Relaxed structures: I41/amd Mo2N(100) on P63mc MgTe(10-10)

2 cells of Mo2N(100) on 2 of MgTe(10-10), with [011] along [1-21-3]; the film is strained by +3.6% and −3.0% in the plane and +0.1% along its normal. The learned potential PET-MAD placed the film on the substrate, for up to three pairs of terminations. DFT then relaxed up to 6 Å on each side of the interface, with the rest of the substrate held and the rest of the film rigid, and the same atoms of each slab alone.

The interface (20 Mg, 48 Mo, 24 N and 20 Te atoms), relaxed in r2SCAN+rVV10:
112
Lattice="4.5544 7.4361 0 -4.5544 7.4361 0 0 0 44.8" pbc="T T F"
Te -0.002 4.424 7.252
Te -0.002 11.861 7.252
Mg 0.001 6.939 8.112
Mg 0.001 14.375 8.112
Mg -2.278 3.749 8.675
Mg 2.276 3.749 8.675
Te -2.275 8.317 8.809
Te 2.28 8.317 8.809
Te -2.277 4.636 11.379
Te 2.277 4.636 11.379
Mg -2.279 7.42 11.47
Mg 2.276 7.42 11.47
Te 0 0.947 12.724
Mg 0 3.738 12.724
Te 0 8.383 12.724
Mg 0 11.174 12.724
Mg 0 0.02 15.354
Te 0 4.665 15.354
Mg 0 7.456 15.354
Te 0 12.101 15.354
Mg -2.277 3.738 16.668
Mg 2.277 3.738 16.668
Te -2.277 8.383 16.668
Te 2.277 8.383 16.668
Te -2.277 4.665 19.298
Te 2.277 4.665 19.298
Mg -2.277 7.456 19.298
Mg 2.277 7.456 19.298
Mg 0 3.708 20.585
Te 0.025 8.395 20.612
Mg -0.012 11.158 20.595
Te -0.016 0.889 20.656
Te 0.302 5.092 23.022
Mg -0.205 14.467 23.182
Mg 0.284 7.918 23.391
Te -0.089 11.722 23.352
Te -2.383 8.036 24.228
Mg 1.869 3.431 24.482
Mg -1.983 4.732 24.515
Te 2.776 8.911 24.523
N 1.413 3.61 26.552
N -0.274 10.22 26.649
N 1.983 6.46 26.712
Mo -0.599 2.803 26.804
Mo 0.108 5.511 26.791
Mo -2.807 6.505 26.781
N -0.836 7.34 26.792
Mo 3.829 7.46 26.826
Mo 1.008 8.436 26.782
Mo -2.116 9.184 26.836
Mo -1.263 12.162 26.791
Mo 1.489 11.204 26.929
Mo 1.573 3.655 28.744
N -0.291 2.748 28.848
Mo 1.783 6.494 28.795
Mo -0.709 7.464 28.841
Mo -0.391 10.181 28.837
Mo -1.234 4.708 28.895
N -2.55 6.464 28.861
N 3.626 7.477 28.867
Mo -3.592 8.4 28.92
Mo 2.406 9.217 28.932
N 1.411 11.238 28.906
Mo 0.101 12.983 28.856
N 1.391 3.737 30.928
Mo -0.433 2.779 31.011
Mo 0.163 5.553 31.022
Mo -2.744 6.496 31.004
N 2.006 6.478 30.972
Mo 3.822 7.445 31.019
N -0.914 7.452 31.002
Mo 0.943 8.377 30.975
Mo -2.131 9.257 30.982
N -0.288 10.2 30.97
Mo 1.558 11.134 31.037
Mo -1.326 12.106 31.016
Mo 1.574 3.708 33.09
Mo -1.31 4.684 33.1
Mo 1.822 6.504 33.089
Mo -0.703 7.426 33.09
Mo -3.587 8.402 33.1
Mo 2.428 9.25 33.1
Mo -0.456 10.222 33.089
Mo 0.151 12.968 33.1
N -0.282 2.751 33.163
N -2.559 6.469 33.163
N 3.675 7.461 33.166
N 1.398 11.179 33.166
N 1.437 3.763 35.186
Mo 0.063 5.474 35.191
N 1.95 6.452 35.187
N -0.84 7.481 35.186
Mo 1.05 8.458 35.191
Mo -2.214 9.192 35.191
N -0.327 10.17 35.187
Mo -1.227 12.176 35.191
Mo -0.418 2.775 35.327
Mo -2.695 6.493 35.327
Mo 3.811 7.434 35.329
Mo 1.534 11.152 35.329
Mo 1.573 3.797 37.173
Mo 1.815 6.429 37.177
Mo -0.705 7.515 37.173
Mo -0.462 10.147 37.177
Mo -1.434 4.624 37.295
Mo -3.712 8.342 37.295
Mo 2.545 9.315 37.295
Mo 0.268 13.033 37.295
N -0.168 2.871 37.563
N -2.446 6.589 37.563
N 3.559 7.338 37.569
N 1.282 11.056 37.569

The strained slab of I41/amd Mo2N(100) alone (48 Mo and 24 N atoms), relaxed in r2SCAN+rVV10:
72
Lattice="4.5544 7.4361 0 -4.5544 7.4361 0 0 0 25.6" pbc="T T F"
N 1.391 3.558 7.338
N 2.136 6.533 7.34
N -0.886 7.276 7.338
N -0.141 10.251 7.339
Mo -0.411 2.666 7.617
Mo 0.312 5.537 7.586
Mo -2.688 6.384 7.617
Mo 3.937 7.431 7.618
Mo 0.936 8.277 7.587
Mo -1.965 9.255 7.586
Mo 1.66 11.149 7.618
Mo -1.341 11.994 7.587
N -0.188 2.655 9.606
Mo 1.617 3.667 9.59
N -2.465 6.373 9.606
Mo 1.911 6.424 9.59
Mo -0.661 7.386 9.591
N 3.712 7.442 9.607
Mo -0.366 10.142 9.59
N 1.435 11.16 9.607
Mo -1.196 4.621 9.653
Mo -3.473 8.339 9.653
Mo 2.445 9.19 9.652
Mo 0.168 12.908 9.652
N 1.483 3.671 11.703
N 2.046 6.423 11.702
N -0.794 7.389 11.703
N -0.232 10.141 11.702
Mo -0.357 2.715 11.768
Mo 0.203 5.461 11.766
Mo -2.635 6.433 11.768
Mo 3.884 7.381 11.769
Mo 1.048 8.352 11.766
Mo -2.075 9.179 11.766
Mo 1.607 11.099 11.769
Mo -1.229 12.071 11.766
Mo 1.641 3.649 13.841
Mo 1.889 6.445 13.839
Mo -0.636 7.367 13.841
Mo -0.389 10.163 13.839
N -0.215 2.692 13.913
Mo -1.243 4.625 13.85
N -2.492 6.41 13.913
N 3.742 7.402 13.917
Mo -3.52 8.343 13.85
Mo 2.495 9.191 13.851
N 1.464 11.12 13.917
Mo 0.217 12.909 13.851
N 1.504 3.704 15.936
Mo 0.13 5.415 15.942
N 2.017 6.393 15.937
N -0.773 7.422 15.936
Mo 1.117 8.398 15.941
Mo -2.147 9.133 15.942
N -0.26 10.111 15.937
Mo -1.16 12.116 15.941
Mo -0.351 2.716 16.077
Mo -2.628 6.434 16.077
Mo 3.878 7.374 16.08
Mo 1.601 11.092 16.08
Mo 1.639 3.738 17.924
Mo 1.882 6.369 17.927
Mo -0.638 7.456 17.924
Mo -0.395 10.088 17.927
Mo -1.367 4.565 18.045
Mo -3.645 8.283 18.045
Mo 2.612 9.256 18.045
Mo 0.335 12.974 18.045
N -0.101 2.812 18.314
N -2.378 6.53 18.314
N 3.626 7.279 18.319
N 1.349 10.997 18.319
